Relaxed structures: AuCa on amorphous HfO2

The learned potential PET-MAD made the oxide and the electrode by melting and quenching. DFT then relaxed the atoms toward forces of 0.1 eV/Å.

A periodic stack of oxide and electrode (Au20Ca20Hf42O84), relaxed in r2SCAN:
166
Lattice="10.5 0 0 0 10.5 0 0 0 24.8218" pbc="T T T"
O 6.868 1.169 0.056
O 6.263 5.076 0.057
O 4.079 3.868 0.229
O 9.957 5.83 0.212
O 8.373 3.761 0.562
Hf 6.265 3.078 0.771
Hf 5.412 0.028 0.863
O 1.239 8.633 0.907
O 1.863 5.991 0.97
O 3.857 9.238 1.047
O 1.792 0.971 1.158
O 9.311 8.47 1.246
O 6.717 8.845 1.176
Hf 10.346 3.954 1.29
Hf 6.077 6.75 1.279
O 4.09 6.772 1.348
Hf 0.088 10.317 1.5
O 4.798 1.83 1.637
O 1.934 3.42 1.745
Hf 3.421 4.898 2.045
Hf 0.298 7.09 1.981
O 10.134 2.164 2.247
O 5.543 4.86 2.34
O 7.675 6.512 2.488
O 8.665 0.005 2.585
O 7.001 2.665 2.733
O 0.013 5.204 2.929
Hf 7.853 8.668 2.95
O 5.708 10.322 2.923
Hf 3.809 8.972 3.085
Hf 1.922 1.804 3.189
O 2.083 7.788 3.355
O 5.501 7.789 3.422
O 0.833 10.483 3.379
O 3.611 3.018 3.604
O 9.826 8.059 3.648
O 3.403 0.391 3.694
Hf 8.674 1.755 3.689
Hf 7.075 4.819 3.701
Hf 5.24 1.664 3.786
O 3.259 5.42 3.95
O 8.685 3.75 4.413
O 0.936 2.68 4.684
O 7.026 1.33 4.944
O 5.791 3.844 4.94
O 7.597 8.678 4.979
Hf 0.228 9.391 5.027
Hf 0.082 4.53 5.084
O 9.432 0.582 5.239
O 7.128 6.157 5.187
Hf 2.547 6.865 5.206
O 3.709 8.64 5.208
Hf 3.882 3.985 5.526
Hf 5.659 7.78 5.545
O 4.208 1.82 5.729
O 1.866 4.988 6.017
O 0.961 7.743 6.036
O 4.34 6.288 6.17
O 5.684 9.823 6.196
O 1.63 10.382 6.169
Hf 3.712 10.465 6.342
Hf 7.659 10.462 6.298
O 9.483 5.508 6.412
Hf 8.509 7.222 6.41
Ca 7.373 3.723 6.745
O 9.357 9.067 6.728
Ca 0.361 1.68 6.869
O 6.78 7.534 7.322
Ca 0.834 8.96 8.152
Au 4.494 3.81 8.304
Ca 1.738 5.019 8.289
Au 8.184 1.488 8.531
Ca 5.148 6.62 8.671
Au 3.75 9.319 8.861
Ca 3.096 1.489 9.793
Au 0.199 1.006 9.887
Ca 9.513 3.998 10.123
Au 2.269 7.195 10.119
Ca 6.739 9.969 10.131
Au 3.196 4.273 10.837
Ca 6.076 3.52 11.155
Au 8.397 1.566 11.457
Au 4.316 9.011 11.562
Ca 1.212 9.387 11.913
Au 0.684 5.844 12.032
Ca 8.472 7.092 12.553
Ca 3.741 6.422 12.789
Ca 1.281 2.991 12.881
Au 8.897 4.175 13.001
Ca 4.476 0.615 13.633
Au 4.192 3.623 13.707
Au 6.849 2.365 13.761
Au 5.999 8.334 13.873
Ca 8.65 0.185 14.22
Au 1.44 0.518 14.397
Au 0.058 8.506 14.637
Au 3.025 8.658 14.607
Ca 0.133 5.579 15.255
Ca 6.501 4.84 15.366
Au 3.516 5.72 15.601
Au 8.151 7.346 15.627
Au 0.256 2.624 15.799
Ca 3.157 3.096 16.819
Ca 4.954 8.317 16.837
Au 1.793 7.402 16.942
Ca 0.677 10.174 17.29
O 6.688 4.742 17.642
O 2.259 1.244 18.095
Hf 7.901 6.292 18.231
O 6.542 7.654 18.373
O 10.007 1.102 18.634
O 4.996 9.973 18.622
O 4.694 2.576 18.664
O 2.165 4.216 18.759
O 10.154 4.299 18.847
Hf 0.839 2.531 19.053
Hf 1.03 6.102 19.196
Hf 6.18 3.793 19.342
Hf 3.789 0.893 19.369
O 8.569 9.467 19.483
O 9.501 6.586 19.666
O 7.777 2.758 19.848
Hf 6.413 9.074 19.81
O 7.439 5.259 19.996
Hf 8.739 0.941 20.209
O 2.928 6.234 20.261
O 2.372 2.207 20.508
O 0.947 7.858 20.502
Hf 9.155 4.346 20.56
O 2.786 9.899 20.607
Hf 2.953 4.176 20.669
O 6.888 0.279 20.838
O 10.171 2.47 20.903
Hf 9.494 8.36 20.949
O 4.93 4.258 20.997
O 0.896 4.866 21.117
O 7.476 7.876 21.131
O 4.918 8.25 21.068
O 4.668 1.211 21.399
Hf 2.788 7.942 21.358
O 10.029 10.396 21.537
Hf 3.112 0.4 22.347
O 8.239 1.72 22.429
O 6.679 5.644 22.507
O 9.396 4.855 22.561
Hf 6.134 7.587 22.572
Hf 6.326 1.128 22.703
Hf 10.139 1.379 22.848
O 2.856 4.252 22.775
O 9.301 8.232 22.963
Hf 0.928 5.136 23.126
O 1.789 6.909 23.068
O 3.041 9.072 23.14
O 1.667 1.429 23.185
Hf 4.943 4.694 23.151
O 6.036 3.031 23.411
O 6.47 9.578 23.4
O 4.457 6.752 23.495
O 4.184 1.005 24.039
Hf 8.164 5.356 24.054
O 0.7 3.396 24.302
O 7.355 7.212 24.392
Hf 8.314 9.102 24.39
O 9.697 0.231 24.481
Hf 2.628 2.362 24.801
Hf 2.817 7.694 24.759

A periodic stack of oxide and electrode (Au20Ca20Hf42O84), relaxed in r2SCAN:
166
Lattice="10.5 0 0 0 10.5 0 0 0 25.4278" pbc="T T T"
O 5.295 3.574 0.058
O 0.734 8.843 0.11
Hf 0.804 3.885 0.268
Hf 1.078 0.291 0.438
O 9.387 0.155 0.516
O 7.189 8.901 0.535
Hf 7.456 3.553 0.56
O 2.965 7.269 0.611
Hf 4.604 5.609 0.736
O 9.222 7.304 0.82
O 6.742 5.507 0.871
O 5.521 1.071 1.242
Hf 3.759 2.621 1.196
Hf 0.9 7.204 1.297
Hf 7.368 7.253 1.728
O 2.476 10.07 1.812
O 1.926 3.098 1.906
O 9.983 3.531 1.919
O 5.255 7.21 1.873
Hf 4.094 8.866 1.9
Hf 9.117 1.579 2.086
O 4.229 4.461 2.288
O 0.485 0.773 2.373
O 7.332 2.916 2.54
O 0.797 5.746 2.758
O 0.099 8.281 2.969
O 7.874 0.3 3.097
Hf 6.049 1.292 3.237
O 4.171 2.133 3.189
O 2.751 8.02 3.278
O 4.957 9.884 3.424
O 8.001 5.832 3.521
O 7.21 8.195 3.515
Hf 0.784 3.627 3.608
Hf 1.281 9.835 3.57
O 9.445 2.385 4.102
Hf 10.029 6.64 4.207
Hf 4.272 3.923 4.265
Hf 8.082 3.907 4.516
O 2.448 4.683 4.549
O 4.946 5.835 4.627
O 6.136 3.059 4.728
Hf 2.863 6.728 4.77
Hf 8.043 9.614 4.822
O 10.193 10.228 4.841
O 10.011 4.723 4.856
O 1.3 2.187 5.027
Hf 6.737 6.794 5.056
O 2.628 10.335 5.09
O 6.39 0.545 5.2
O 1.042 7.185 5.438
O 8.858 7.773 5.425
Hf 4.639 9.588 5.441
Hf 9.798 1.499 5.976
O 7.432 5.231 6.002
O 3.841 7.883 5.966
O 6.44 8.617 5.985
O 3.965 2.833 6.109
O 8.203 2.736 6.361
Hf 2.516 1.36 6.456
Hf 5.818 2.035 6.568
O 8.633 10.418 6.694
O 4.51 0.479 6.878
Ca 10.496 8.672 6.9
O 0.683 1.571 7.408
Ca 8.054 4.51 8.055
Ca 7.164 9.618 8.291
Au 2.566 9.601 8.567
Au 8.995 7.298 9.074
Au 6.293 2.281 9.24
Au 6.217 6.725 9.24
Ca 0.738 1.196 9.617
Ca 4.195 4.469 9.904
Au 3.886 7.792 10.309
Ca 0.963 8.099 10.611
Au 8.999 9.959 10.666
Ca 4.28 0.365 10.836
Au 6.936 4.5 11.031
Ca 7.729 7.272 11.785
Ca 8.418 2.131 11.964
Au 2.713 5.834 12.125
Au 5.479 2.569 12.437
Au 1.536 0.224 12.46
Au 6.779 10.104 12.595
Au 0.275 6.865 13.224
Ca 1.843 3.16 13.339
Ca 3.226 8.459 13.685
Ca 5.163 5.201 13.756
Ca 9.581 9.603 13.818
Au 3.833 0.989 14.101
Au 6.576 7.794 14.534
Au 9.612 2.067 14.826
Ca 8.804 5.252 14.91
Ca 6.688 1.478 15.034
Au 2.48 5.786 15.107
Au 0.59 8.07 15.949
Au 5.102 9.687 15.933
Ca 1.577 0.487 16.095
Au 0.823 3.788 16.166
Ca 3.565 3.519 17.199
Ca 8.095 8.233 17.201
Ca 3.925 7.388 17.284
Au 10.118 5.896 17.633
Ca 9.423 2.605 18.247
O 1.514 0.16 18.338
O 9.247 9.903 18.289
O 2.15 7.71 18.57
O 3.514 5.238 18.707
O 3.826 1.986 18.946
Hf 0.616 8.99 18.952
Hf 1.714 5.987 19.402
O 7.644 1.485 19.49
O 4.766 7.588 19.634
O 0.752 2.527 19.651
O 8.079 8.047 19.713
O 6.023 3.711 19.802
Hf 2.227 1.186 19.916
Hf 5.131 5.553 19.872
Hf 5.604 1.621 19.994
O 9.093 4.056 19.955
Hf 8.252 10.062 19.951
Hf 9.03 6.359 20.11
O 6.038 10.071 20.195
O 0.336 7.326 20.485
O 2.214 9.479 20.602
Hf 4.376 9.107 20.832
O 10.08 9.851 20.801
O 7.009 5.888 20.914
O 1.776 4.831 21.114
O 3.957 0.754 21.206
Hf 7.615 3.753 21.261
Hf 0.249 3.424 21.428
O 4.416 5.506 21.672
O 6.35 2.18 21.779
O 1.524 1.764 21.893
O 9.37 5.259 21.964
O 9.075 2.537 22.306
Hf 0.76 8.98 22.268
O 4.973 8.247 22.54
Hf 6.152 6.427 22.784
O 3.652 3.163 22.987
Hf 2.683 5.042 23.01
O 2.184 7.044 22.98
O 6.718 4.459 23.071
Hf 2.983 1.179 23.152
O 10.04 7.793 23.322
O 2.525 9.67 23.299
O 0.869 4.209 23.406
Hf 5.553 2.85 23.495
O 10.443 10.358 23.597
O 4.954 0.882 23.702
O 7.73 6.939 23.824
O 7.834 10.225 23.812
Hf 9.51 5.846 23.855
Hf 9.08 1.468 24.111
Hf 3.488 8.049 24.12
O 4.61 6.229 24.162
O 7.111 2.038 24.585
Hf 9.094 8.909 24.844
O 9.008 4.168 24.873
O 0.34 2.056 25.01
Hf 6.204 0.013 25.053
O 2.793 1.392 25.217
O 2.853 4.421 25.309
O 0.548 5.871 25.29
O 4.59 9.264 25.364

A periodic stack of oxide and electrode (Au20Ca20Hf42O84), relaxed in r2SCAN:
166
Lattice="10.5 0 0 0 10.5 0 0 0 25.3003" pbc="T T T"
Hf 3.153 8.854 0.009
Hf 8.219 9.174 0.185
Hf 5.731 1.613 0.277
Hf 8.163 4.292 0.265
O 1.835 0.107 0.403
Hf 5.368 6.5 0.434
O 9.688 7.828 0.546
O 4.383 10.412 0.85
O 6.981 0.163 1.047
O 1.969 2.684 1.146
O 1.439 5.157 1.148
O 6.703 8.103 1.051
O 7.292 2.635 1.307
O 1.607 7.933 1.348
O 6.87 5.369 1.509
O 4.131 5.059 1.562
O 10.127 1.989 1.71
O 4.27 7.819 1.74
O 4.534 2.218 1.91
O 9.343 4.552 1.97
Hf 2.763 0.79 2.136
O 9.037 9.814 2.085
Hf 2.721 6.476 2.318
Hf 5.662 9.45 2.301
Hf 8.298 1.253 2.491
Hf 0.647 3.683 2.517
Hf 10.36 8.306 2.557
O 1.219 9.935 2.874
Hf 4.488 3.738 3.229
Hf 7.83 5.192 3.327
O 0.782 6.433 3.266
O 6.604 0.578 3.413
O 8.737 7.062 3.443
O 3.877 10.029 3.358
O 2.59 4.462 3.574
O 1.742 1.798 3.684
O 8.251 3.201 3.904
O 5.824 4.929 4.085
O 5.96 8.717 4.168
O 2.988 7.168 4.362
O 9.107 0.762 4.503
O 10.229 8.784 4.624
Hf 0.748 0.014 4.705
O 0.311 3.934 4.655
O 4.191 2.562 4.828
Hf 1.45 5.903 5.116
Hf 4.035 8.849 5.086
Hf 7.05 10.345 5.206
O 7.812 5.758 5.378
Hf 2.212 2.851 5.456
Hf 8.955 7.443 5.485
Hf 9.192 2.593 5.561
O 2.298 9.816 5.786
O 0.561 1.632 6.065
O 5.221 10.369 6.139
O 7.21 1.674 6.158
Hf 5.98 5.683 6.255
O 7.853 8.863 6.309
O 2.381 4.656 6.353
O 0.086 6.634 6.363
O 4.94 7.386 6.359
Hf 5.199 1.965 6.73
O 5.237 4.003 6.958
O 3.12 2.076 7.102
Ca 1.829 0.456 7.996
Au 8.949 3.849 8.003
Ca 6.04 8.683 8.024
Ca 3.33 4.066 8.361
Au 7.295 6.015 8.719
Ca 10.451 6.355 8.829
Au 5.365 1.083 9.338
Ca 8.386 1.34 9.38
Au 0.685 2.932 9.556
Au 10.398 9.305 9.979
Au 5.171 9.349 10.945
Au 2.271 4.862 11.039
Au 8.367 4.952 11.098
Ca 2.514 7.95 11.158
Ca 5.361 5.411 11.267
Au 6.578 2.653 11.505
Ca 8.024 7.931 11.513
Ca 3.403 1.904 11.614
Au 9.027 0.287 12.05
Ca 10.34 3.048 12.349
Au 0.127 6.442 12.32
Au 5.265 7.671 13.192
Au 3.367 9.884 13.346
Ca 6.338 0.295 13.425
Ca 0.447 9.534 13.875
Ca 2.399 5.106 14.11
Ca 7.516 4.326 14.181
Au 1.903 1.915 14.339
Au 8.841 1.481 14.727
Au 4.839 2.806 15.114
Au 5.075 5.69 15.138
Au 10.415 3.835 15.361
Au 2.468 7.881 15.421
Au 8.788 9.453 15.969
Ca 3.401 0.152 16.297
Ca 10.311 6.765 16.367
Ca 6.306 7.859 16.67
Ca 6.734 1.355 16.981
Ca 10.294 1.319 17.359
Ca 4.985 4.296 17.836
O 1.82 0.476 17.952
O 4.684 0.948 18.441
O 0.398 7.18 18.526
O 3.18 8.615 18.806
O 7.398 0.356 18.89
O 3.19 3.322 18.914
Hf 1.242 9.027 18.869
O 6.161 7.878 18.978
O 6.656 2.947 19.056
Hf 2.968 1.353 19.371
O 9.752 2.29 19.404
O 10.066 10.169 19.45
O 8.796 5.163 19.636
O 4.138 5.789 19.905
Hf 7.095 6.249 20.025
Hf 4.46 7.753 19.99
Hf 5.949 1.21 20.087
Hf 8.272 3.319 20.242
Hf 8.227 9.641 20.175
Hf 10.348 6.485 20.341
O 8.598 7.689 20.34
O 1.837 10.423 20.463
Hf 2.85 4.341 20.566
Hf 0.136 1.176 20.91
O 0.985 8.073 20.929
O 1.879 2.425 20.999
O 1.045 5 21.012
O 4.18 1.185 21.099
O 6.394 9.974 21.115
O 6.862 4.826 21.539
O 7.004 2.212 21.579
O 8.977 0.249 21.739
O 6.027 7.372 21.667
O 3.831 8.643 21.658
O 9.559 2.832 21.914
O 3.972 3.667 22.043
O 9.58 6.014 22.277
Hf 2.022 9.259 22.251
Hf 7.712 6.696 22.686
O 1.158 0.594 22.833
Hf 3.053 1.733 22.793
Hf 5.543 9.243 22.879
Hf 5.696 4.089 23.074
Hf 0.048 4.328 23.112
Hf 8.185 1.509 23.241
O 3.593 10.288 23.459
O 7.542 8.51 23.597
O 6.415 0.457 23.798
O 1.694 5.344 23.771
O 1.598 2.876 23.896
O 1.661 8.224 23.947
O 6.907 2.96 24.216
O 6.99 5.571 24.216
O 4.256 2.528 24.321
O 4.553 5.163 24.302
O 9.473 2.89 24.387
O 4.809 8.046 24.384
O 9.271 0.334 24.619
O 9.741 5.349 24.688
Hf 0.476 1.501 25.149
Hf 2.868 4.287 25.121
Hf 0.815 6.71 25.094
